Relaxed structures from a DFT study of interstitial O in a stack of amorphous Ta2O5 between TiN(001) electrodes with 5.2 more O per nm²

They can include metastable forms and reference structures, such as a clean host or a free molecule. Learned potentials proposed many of the starting structures, and made any amorphous part.

A periodic cell (N65O113Ta40Ti65), relaxed in r2SCAN:
283
Lattice="10.79 0 0 0 10.79 0 -1.1909 1.031 29.9205" pbc="T T T"
Ti 9.56 1.309 0.02
Ti 7.029 2.861 0.07
Ti 0.51 3.745 0.067
Ti 6.262 7.111 0.089
Ti 1.245 10.392 0.083
N 4.975 2.486 0.242
N 2.529 4.171 0.186
N -0.002 5.835 0.21
N 4.144 6.683 0.235
N 8.315 7.469 0.221
N 7.466 0.827 0.28
N 0.873 1.682 0.255
N 9.134 3.304 0.27
N 6.681 4.962 0.272
N 1.704 8.34 0.258
N 5.853 9.171 0.264
N 9.973 9.974 0.264
N 3.321 0.042 0.367
Ti 5.41 0.421 0.365
N 0.433 3.759 2.248
N 5.407 0.436 2.307
N 9.56 1.261 2.29
Ti 0.853 1.682 2.31
N 2.916 2.102 2.318
Ti 4.955 2.555 2.349
N 7.057 2.915 2.297
Ti 9.134 3.351 2.315
Ti 2.519 4.164 2.289
N 4.576 4.586 2.295
Ti 6.653 4.997 2.292
N 8.726 5.405 2.289
Ti 0.007 5.832 2.272
N 2.084 6.24 2.27
Ti 4.142 6.644 2.281
N 6.237 7.058 2.283
Ti 8.323 7.47 2.297
N 10.384 7.892 2.266
Ti 1.693 8.304 2.302
N 3.751 8.726 2.304
N 7.899 9.552 2.297
Ti 9.968 9.958 2.314
N 1.244 10.382 2.278
Ti 7.522 0.841 2.357
Ti 5.824 9.103 2.361
Ti 3.286 10.81 2.368
Ti 5.409 0.43 4.407
Ti 9.546 1.249 4.414
N 0.831 1.671 4.404
Ti 2.899 2.098 4.439
N 9.137 3.334 4.43
Ti 0.413 3.762 4.391
N 2.491 4.168 4.401
Ti 8.714 5.406 4.404
N 0.002 5.823 4.406
Ti 2.079 6.237 4.419
N 4.16 6.651 4.417
Ti 6.241 7.055 4.438
N 8.303 7.48 4.431
Ti 10.374 7.878 4.423
N 1.662 8.304 4.423
Ti 3.739 8.709 4.448
N 5.819 9.14 4.439
Ti 7.899 9.566 4.44
N 9.962 9.966 4.436
Ti 1.24 10.373 4.411
N 7.48 0.845 4.462
N 4.984 2.507 4.454
Ti 7.063 2.933 4.465
Ti 4.571 4.584 4.477
N 6.648 4.99 4.464
N 3.32 10.799 4.456
N 9.541 1.231 6.526
Ti 0.8 1.627 6.513
N 2.881 2.077 6.548
Ti 9.158 3.365 6.541
N 0.406 3.754 6.53
Ti 2.434 4.156 6.506
N 8.717 5.41 6.491
N 2.082 6.243 6.534
Ti 4.159 6.641 6.54
Ti 1.642 8.31 6.522
Ti 5.84 9.171 6.52
Ti 9.948 9.947 6.545
N 1.237 10.354 6.549
Ti 3.298 10.796 6.53
N 5.401 0.437 6.568
Ti 7.5 0.891 6.589
Ti 4.963 2.488 6.573
N 4.556 4.562 6.609
Ti 6.697 4.985 6.641
Ti -0.047 5.838 6.553
N 6.233 7.06 6.59
Ti 8.307 7.443 6.588
N 10.362 7.894 6.595
N 3.735 8.723 6.557
N 7.889 9.584 6.573
N 7.075 2.933 6.671
N 0.789 1.558 8.438
N 0.126 5.879 8.52
N 4.854 2.487 8.626
N 9.206 3.175 8.558
N 2.425 4.168 8.56
N 4.133 6.643 8.564
N 8.249 7.631 8.561
N 1.644 8.273 8.618
N 5.83 9.132 8.555
N 3.298 10.808 8.612
N 7.5 0.922 8.697
Ti 4.427 4.464 8.691
N 9.956 9.909 8.697
Ti 2.73 2.066 8.79
Ti 7.374 3.007 8.827
N 6.459 4.961 8.787
Ti 2.104 6.305 8.838
Ti 6.288 7.133 8.777
Ti 10.23 7.779 8.85
Ti 3.79 8.674 8.753
Ti 5.355 0.486 8.873
Ti 0.312 3.963 8.851
Ti 7.843 9.596 8.913
Ti 9.715 1.179 8.968
Ti 1.275 10.243 8.984
O 2.103 2.14 10.444
O 3.804 8.727 10.536
O 0.265 4.029 10.592
O 5.24 10.962 10.583
O 10.241 1.348 10.669
O 2.211 6.134 10.686
O 6.307 6.933 10.653
O 10.041 7.371 10.727
O 7.561 9.463 10.742
O 1.658 10.256 10.736
O 7.692 3.766 10.836
O 4.576 4.409 10.827
Ti 6.28 5.123 10.821
Ta 3.495 10.395 11.448
Ta 0.661 2.451 11.765
O 3.76 1.45 11.983
Ta 6.818 9.146 12.431
O 2.199 3.729 12.507
Ta 2.39 5.725 12.472
Ta 9.891 7.154 12.529
O 6.112 2.958 12.589
O 9.812 3.009 12.605
Ta 4.29 3.1 12.604
O 4.852 9.608 12.718
Ta 8.115 3.775 12.761
O 6.631 5.367 12.884
O 9.054 5.455 12.903
O 3.254 7.318 12.977
O 8.258 8.08 13.039
O 0.014 8.809 13.007
O 1.018 1.105 13.082
O 0.747 6.218 13.144
O 2.631 10 13.224
O 7.189 10.741 13.246
O 4.117 4.995 13.526
O 5.8 7.801 13.768
Ta 0.733 10.216 13.983
O 9.66 10.947 14.133
Ta 3.849 8.671 14.206
O 7.977 2.612 14.305
O 4.077 2.272 14.358
Ta 5.699 5.959 14.447
Ta 8.072 0.781 14.827
O 1.843 8.55 14.962
O 5.952 4.212 15.479
O 4.27 7.013 15.488
O 4.408 9.908 15.595
O 7.182 6.449 15.747
O 7.471 9.82 15.7
O 9.877 7.998 15.763
O 6.223 1.195 15.855
Ta 4.887 2.695 15.929
O 0.659 10.578 15.879
O 1.122 5.873 16.282
O 3.389 3.765 16.395
Ta 0.939 7.701 16.493
Ta 8.093 8.201 16.461
O 9.067 1.179 16.553
O 0.836 2.807 16.6
Ta 5.519 10.414 17.114
Ta 0.297 1.161 17.159
O 5.933 8.517 17.221
Ta 1.927 4.414 17.404
O 2.631 8.153 17.37
O 4.392 1.521 17.497
O 7.704 3.365 17.525
O 5.406 5.594 17.542
Ta 7.205 5.216 17.626
Ta 4.231 7.134 17.569
O 8.499 6.624 17.823
O 8.674 9.074 17.982
O 2.991 5.749 18.156
O 1.734 11.338 18.204
O 0.221 7.824 18.285
O 6.938 11.206 18.273
Ta 8.227 1.746 18.384
O 4.252 10.19 18.65
O -0.724 1.41 18.794
O 2.606 3.057 18.835
O 0.54 4.459 18.8
Ta 3.258 1.195 19.21
O 4.725 7.674 19.272
Ta 9.427 7.807 19.369
O 7.109 5.202 19.463
O 8.068 2.446 20.142
O 7.467 8.005 20.119
Ta 3.738 8.902 20.348
O 4.747 1.394 20.431
Ta 1.231 3.66 20.357
O 9.275 6.324 20.463
O 2.631 10.481 20.665
O 1.915 1.868 20.773
O 9.702 9.124 20.766
O 2.429 4.848 21.009
Ta 7.261 6.323 21.125
O 2.827 7.522 21.125
O 7.088 10.685 21.178
O -0.419 3.507 21.292
O 5.386 5.993 21.371
O 4.892 9.309 21.693
Ta 8.118 9.262 21.804
Ta 8.551 3.143 21.868
Ta 5.683 0.939 22.074
O 7.954 4.843 22.228
Ta 3.636 5.943 22.193
O 6.742 2.367 22.422
Ta 2.082 11.55 22.458
O 7.481 7.634 22.586
O 3.99 1.485 22.959
O 0.422 11.073 23.062
O 4.007 4.373 23.186
O 1.848 6.013 23.22
O 1.8 2.469 23.329
O 8.809 10.119 23.305
O 9.197 2.21 23.366
O 4.265 7.312 23.409
O 2.862 9.992 23.459
O 5.835 10.477 23.624
Ta 4.47 9.164 23.803
Ta 3.317 2.987 24.384
Ta 9.683 11.483 24.408
Ta 1.352 5.933 24.945
O 0.381 7.626 24.981
O 5.135 3.056 25.304
O 2.412 4.292 25.357
O -0.29 5.042 25.398
O 0.271 1.36 25.565
O 4.601 8.763 25.642
O 8.31 1.209 25.738
O 2.977 1.478 25.688
O 7.828 4.234 25.819
O 5.438 5.92 25.948
O 9.519 9.98 25.853
O 2.594 6.928 26.007
O 1.274 9.813 26.306
Ta 6.061 4.194 26.377
O 9.157 7.182 26.409
Ta -0.128 8.551 26.52
Ta 9.128 5.387 26.675
Ta 4.287 7.186 26.722
Ta 1.645 11.651 26.826
Ta 8.72 11.158 27.397
O 1.815 2.483 28.041
O 7.532 5.92 28.001
O 0.718 7.58 28.026
O 5.773 3.696 28.125
O -0.708 4.78 28.147
O 3.623 5.826 28.09
O 9.281 9.213 28.127
O 6.991 10.663 28.072
O -0.146 11.423 28.111
O 8.455 2.15 28.174
O 4.983 8.112 28.195
O 2.676 10.508 28.179
Ti 1.758 3.024 29.723
Ti 7.519 6.325 29.714
Ti 3.384 5.615 29.813
Ti 0.911 7.349 29.793
Ti 2.591 9.872 29.815
Ti 9.165 8.899 29.912
Ti 6.689 10.611 29.866

A periodic cell (N65O112Ta40Ti65), relaxed in r2SCAN:
282
Lattice="10.79 0 0 0 10.79 0 -1.1909 1.031 29.9205" pbc="T T T"
Ti 9.664 1.361 0.048
Ti 10.462 7.917 0.025
Ti 7.144 2.922 0.1
Ti 0.618 3.799 0.103
Ti 6.367 7.154 0.097
Ti 1.349 10.444 0.119
N 2.63 4.223 0.222
N 8.422 7.522 0.248
N 7.577 0.881 0.305
N 0.983 1.737 0.298
N 5.078 2.536 0.267
N 9.243 3.354 0.307
N 6.785 5.02 0.289
N 0.112 5.891 0.256
N 4.244 6.739 0.259
N 1.811 8.395 0.289
N 5.957 9.226 0.285
N 10.083 10.027 0.3
N 3.431 0.102 0.392
Ti 5.521 0.487 0.395
N 5.52 0.489 2.334
N 9.675 1.316 2.329
N 7.171 2.969 2.31
Ti 9.249 3.404 2.349
N 0.546 3.813 2.296
Ti 2.628 4.219 2.321
N 4.686 4.641 2.304
Ti 6.77 5.057 2.326
N 8.839 5.46 2.322
Ti 0.12 5.885 2.319
N 2.196 6.294 2.307
Ti 4.252 6.698 2.31
N 6.347 7.116 2.294
Ti 8.43 7.525 2.334
N 10.498 7.948 2.301
Ti 1.805 8.358 2.333
N 3.861 8.785 2.333
N 8.01 9.608 2.32
Ti 10.086 10.019 2.347
N 1.358 10.442 2.313
Ti 7.642 0.894 2.39
Ti 0.966 1.741 2.359
N 3.027 2.156 2.376
Ti 5.061 2.61 2.373
Ti 5.932 9.152 2.377
Ti 3.396 10.869 2.397
Ti 5.528 0.481 4.428
Ti 0.532 3.818 4.449
N 2.616 4.224 4.436
N 0.117 5.878 4.436
N 4.274 6.705 4.445
Ti 6.352 7.12 4.436
N 1.779 8.365 4.439
Ti 1.361 10.436 4.45
N 7.598 0.899 4.487
Ti 9.661 1.322 4.464
N 0.95 1.73 4.46
Ti 3.034 2.153 4.519
N 5.106 2.564 4.474
Ti 7.176 2.981 4.463
N 9.251 3.392 4.464
Ti 4.69 4.638 4.46
N 6.762 5.048 4.473
Ti 8.835 5.46 4.453
Ti 2.192 6.291 4.471
N 8.418 7.534 4.456
Ti 10.486 7.939 4.466
Ti 3.859 8.776 4.479
N 5.936 9.192 4.467
Ti 8.01 9.61 4.46
N 10.077 10.03 4.461
N 3.441 10.856 4.482
Ti 0.081 5.872 6.543
Ti 1.776 8.378 6.533
N 5.528 0.484 6.59
Ti 7.609 0.895 6.59
N 9.66 1.319 6.623
Ti 0.919 1.704 6.559
N 3.034 2.14 6.64
Ti 5.149 2.571 6.588
N 7.184 2.981 6.639
Ti 9.228 3.4 6.59
N 0.533 3.805 6.579
Ti 2.629 4.227 6.551
N 4.7 4.627 6.615
Ti 6.769 5.066 6.617
N 8.825 5.469 6.591
N 2.195 6.289 6.598
Ti 4.311 6.68 6.556
N 6.345 7.117 6.599
Ti 8.384 7.522 6.593
N 10.482 7.955 6.593
N 3.858 8.771 6.589
Ti 5.948 9.197 6.58
N 8.008 9.614 6.613
Ti 10.07 10.046 6.564
N 1.361 10.439 6.591
Ti 3.445 10.852 6.568
N 0.975 1.714 8.607
N 9.263 3.421 8.619
N 2.613 4.201 8.58
N 0.102 5.882 8.608
N 4.266 6.681 8.646
N 8.397 7.533 8.641
N 1.761 8.348 8.578
N 5.921 9.196 8.589
N 3.439 10.866 8.631
N 7.607 0.902 8.699
Ti 3.021 2.129 8.654
N 5.127 2.536 8.66
N 6.758 5.072 8.724
Ti -0.263 7.963 8.73
Ti 3.827 8.732 8.728
N 10.073 10.053 8.659
Ti 0.531 3.834 8.779
Ti 2.197 6.273 8.76
Ti 7.227 2.994 8.912
Ti 1.345 10.443 8.923
Ti 5.527 0.471 8.97
Ti 9.705 1.314 8.976
Ti 4.649 4.581 8.996
Ti 6.291 7.14 9.032
Ti 8.007 9.62 8.952
Ti 8.843 5.536 9.114
O 3.646 8.846 10.54
O 0.58 3.745 10.557
O -0.295 7.971 10.577
O 7.523 3.126 10.722
O 4.337 4.238 10.732
O 2.194 6.103 10.658
O 7.763 9.528 10.739
O 1.602 10.45 10.684
O 5.254 11.025 10.705
O 10.022 1.479 10.775
O 6.166 7.468 10.777
O 8.979 5.824 10.884
O 3.189 1.74 11.144
Ta 3.434 10.486 11.41
Ta 0.2 2.567 12.023
Ta 9.826 7.216 12.094
Ta 6.668 8.805 12.173
Ta 3.929 3.119 12.305
Ta 2.16 5.676 12.416
O 5.736 2.725 12.488
Ta 7.527 3.444 12.579
O 1.911 3.663 12.643
O 9.545 3.453 12.721
O 4.756 9.567 12.686
O 8.123 7.757 12.824
O 0.316 6.017 12.858
O -0.127 8.734 13.002
O 0.776 1.101 13.116
O 2.816 7.28 13.054
O 3.972 4.955 13.226
O 6.923 5.109 13.155
O 2.535 10.02 13.178
O 7.076 10.359 13.245
O 5.543 7.557 13.53
O 3.79 1.998 13.999
O 7.738 2.243 14.039
Ta 0.62 10.137 13.957
Ta 3.769 8.583 14.094
O 9.522 10.755 14.149
Ta 5.646 5.819 14.489
Ta 7.855 11.271 14.712
O 1.667 8.512 14.963
O 5.533 3.986 15.282
O 4.198 6.875 15.431
Ta 4.536 2.419 15.625
O 7.049 6.442 15.605
O 4.225 9.735 15.552
O 5.984 1.035 15.718
O 9.701 7.942 15.843
O 7.234 9.679 15.801
O 0.537 10.511 15.858
O 3.023 3.45 16.149
O 0.97 5.81 16.256
O 8.87 1.05 16.532
Ta 0.814 7.645 16.489
Ta 7.938 8.065 16.521
O 0.519 2.719 16.663
Ta 5.356 10.302 17.044
Ta 0.076 1.021 17.154
O 5.744 8.372 17.223
O 4.155 1.316 17.33
Ta 1.757 4.271 17.296
O 2.524 7.978 17.351
O 7.623 3.259 17.534
O 5.445 5.488 17.498
Ta 4.15 6.996 17.517
O 8.34 6.503 17.884
Ta 7.147 5.039 17.973
O 2.98 5.514 17.952
O 8.474 8.957 18.067
O 6.708 11.122 18.235
O 1.558 11.255 18.216
O 0.081 7.794 18.3
Ta 8.074 1.58 18.359
O 4.109 10.065 18.626
O 9.859 1.085 18.805
O 2.488 2.955 18.753
O 0.481 4.44 18.786
Ta 3.124 1.072 19.141
O 4.542 7.493 19.262
Ta 9.324 7.788 19.432
O 7.005 4.974 19.751
O 8.038 2.378 20.101
O 7.369 7.941 20.249
O 4.673 1.33 20.335
Ta 1.221 3.626 20.314
Ta 3.665 8.818 20.331
O 9.178 6.275 20.497
O 2.572 10.416 20.663
O 1.876 1.823 20.755
O 9.611 9.077 20.837
O 2.435 4.809 20.962
O 7.069 10.671 21.12
O -0.437 3.466 21.24
O 2.721 7.484 21.161
Ta 7.235 6.313 21.335
O 5.36 6.017 21.462
O 4.861 9.204 21.641
Ta 8.53 3.109 21.823
Ta 8.033 9.271 21.882
Ta 5.636 0.94 21.969
Ta 3.569 5.922 22.202
O 6.688 2.368 22.331
O 7.983 4.798 22.342
Ta 2.071 11.529 22.45
O 7.445 7.628 22.742
O 3.994 1.462 22.925
O 0.419 11.05 23.08
O 3.994 4.347 23.169
O 1.808 5.934 23.233
O 9.164 2.163 23.31
O 1.813 2.441 23.333
O 8.78 10.138 23.337
O 4.181 7.292 23.433
O 2.871 9.985 23.45
O 5.855 10.425 23.499
Ta 4.473 9.139 23.771
Ta 3.341 2.967 24.379
Ta 9.706 11.495 24.425
Ta 1.39 5.914 24.986
O 0.464 7.632 25.016
O 5.167 3.057 25.291
O 2.447 4.263 25.372
O -0.244 5.054 25.463
O 0.307 1.377 25.573
O 4.653 8.766 25.615
O 3.025 1.467 25.686
O 8.362 1.241 25.767
O 7.876 4.267 25.871
O 9.576 10.002 25.868
O 5.507 5.935 25.973
O 2.669 6.895 26.027
O 1.334 9.839 26.32
Ta 6.094 4.19 26.374
O 9.219 7.217 26.42
Ta -0.063 8.572 26.541
Ta 9.164 5.429 26.737
Ta 4.355 7.209 26.738
Ta 1.691 11.673 26.84
Ta 8.805 11.199 27.427
O 1.901 2.522 28.048
O 0.799 7.621 28.047
O 5.856 3.74 28.138
O 3.712 5.87 28.128
O 7.639 6 28.064
O 7.089 10.711 28.11
O -0.059 11.467 28.14
O 8.559 2.195 28.202
O -0.628 4.833 28.189
O 5.057 8.16 28.2
O 9.376 9.257 28.157
O 2.739 10.547 28.195
Ti 1.863 3.068 29.725
Ti 7.622 6.392 29.777
Ti 1.016 7.404 29.815
Ti 2.696 9.926 29.837
Ti 3.49 5.666 29.858
Ti 6.793 10.663 29.913
